Relaxed surfaces of Hf2NbIn (Cmcm)

Miller indices refer to the conventional cell with roughly a = 6.5 Å, b = 10.2 Å, c = 5.0 Å. A slab's termination, or an adsorbate's site, needn't be the most stable one. Unless it was free, the lattice is the bulk crystal's, which may come from another functional.

A (110) slab (12 Hf, 6 In and 6 Nb atoms), relaxed in r2SCAN:
24
Lattice="4.996 0 0 0 6.0307 0 0 0 29.8083" pbc="T T F"
In 3.747 4.871 7.528
Hf 3.747 1.805 7.558
Hf 1.249 3.57 8.559
Nb 1.249 0.759 8.743
Hf 3.747 0.072 10.206
Nb 3.747 2.948 10.155
In 1.249 4.707 11.284
Hf 1.249 1.775 11.383
In 3.747 1.358 13.031
Hf 3.747 4.308 12.959
Hf 1.249 6.029 14.08
Nb 1.249 3.133 14.159
Nb 3.747 5.424 15.649
Hf 3.747 2.528 15.728
In 1.249 1.168 16.778
Hf 1.249 4.249 16.849
Hf 3.747 0.751 18.425
In 3.747 3.849 18.524
Hf 1.249 2.454 19.602
Nb 1.249 5.609 19.653
Nb 3.747 1.768 21.066
Hf 3.747 4.986 21.249
Hf 1.249 0.721 22.251
In 1.249 3.686 22.28

A (010) slab (12 Hf, 6 In and 6 Nb atoms), relaxed in r2SCAN:
24
Lattice="4.996 0 0 0 6.5016 0 0 0 28.3748" pbc="T T F"
In 1.249 0 7.422
Nb 1.249 3.251 7.912
Hf 3.747 1.668 8.066
Hf 3.747 4.834 8.066
Hf 1.249 1.612 10.176
Hf 1.249 4.89 10.176
Nb 3.747 3.251 10.503
In 3.747 0 10.677
In 1.249 3.251 12.613
Nb 1.249 0 12.835
Hf 3.747 1.626 13.144
Hf 3.747 4.875 13.144
Hf 1.249 1.626 15.231
Hf 1.249 4.875 15.231
Nb 3.747 0 15.539
In 3.747 3.251 15.762
In 1.249 0 17.698
Nb 1.249 3.251 17.872
Hf 3.747 1.612 18.199
Hf 3.747 4.89 18.199
Hf 1.249 1.668 20.309
Hf 1.249 4.834 20.309
Nb 3.747 3.251 20.463
In 3.747 0 20.953

A (001) slab (12 Hf, 6 In and 6 Nb atoms), relaxed in r2SCAN:
24
Lattice="6.0307 0 0 -2.526 5.4762 0 0 0 27.49" pbc="T T F"
In -1.273 4.674 7.354
Hf -0.035 1.962 7.565
Hf 1.709 4.686 7.565
Nb 2.935 1.981 7.66
Hf 1.718 0.819 9.962
In 4.661 0.877 10.031
Nb 0.576 3.491 10.003
Hf 3.481 3.573 9.962
Hf 0.001 1.936 12.502
Nb 2.917 1.993 12.512
In -1.2 4.628 12.482
Hf 1.747 4.665 12.502
Hf 1.757 0.811 14.988
In 4.705 0.849 15.008
Nb 0.588 3.483 14.978
Hf 3.504 3.541 14.988
Hf 0.024 1.903 17.528
Nb 2.928 1.985 17.487
In -1.156 4.6 17.459
Hf 1.786 4.658 17.528
Nb 0.57 3.495 19.83
Hf 1.796 0.79 19.925
Hf 3.54 3.514 19.925
In 4.778 0.802 20.136

A (221) slab (20 Hf, 10 In and 10 Nb atoms), relaxed in r2SCAN:
40
Lattice="6.0307 0 0 2.526 11.3942 0 0 0 24.924" pbc="T T F"
In 3.842 8.636 7.402
Hf 2.601 2.728 7.601
Hf 6.785 8.518 7.624
In 1.217 5.437 7.689
Nb 5.419 2.812 7.779
Hf 4.263 5.548 7.797
Hf 8.439 11.268 7.821
Nb 5.589 11.185 7.935
Hf 2.473 7.196 9.853
Nb 5.401 7.186 9.889
In 1.336 1.535 9.95
Hf 4.287 1.487 10.019
Nb 3.124 4.223 10.086
Hf 6.018 4.213 10.154
Hf 4.217 9.933 10.162
In 7.187 9.894 10.244
In 1.327 5.875 12.266
Hf 4.264 5.861 12.303
Nb 2.916 0.14 12.434
Hf 6.057 0.182 12.36
Nb 3.115 8.622 12.49
Hf 1.767 2.901 12.621
Hf 6.005 8.58 12.564
In 4.704 2.887 12.658
In 7.401 10.263 14.68
Nb 2.907 4.539 14.838
Hf 6.044 4.55 14.77
Hf 4.34 10.224 14.762
Hf 1.744 7.275 14.905
Nb 0.629 1.576 15.035
In 4.695 7.227 14.974
Hf 3.558 1.566 15.071
Nb 2.968 8.971 16.989
Hf 1.767 3.214 17.127
Nb 6.643 5.95 17.145
Hf 6.148 8.889 17.103
In 4.814 3.325 17.235
Hf 5.277 0.245 17.3
Hf 3.43 6.034 17.323
In 2.189 0.126 17.522
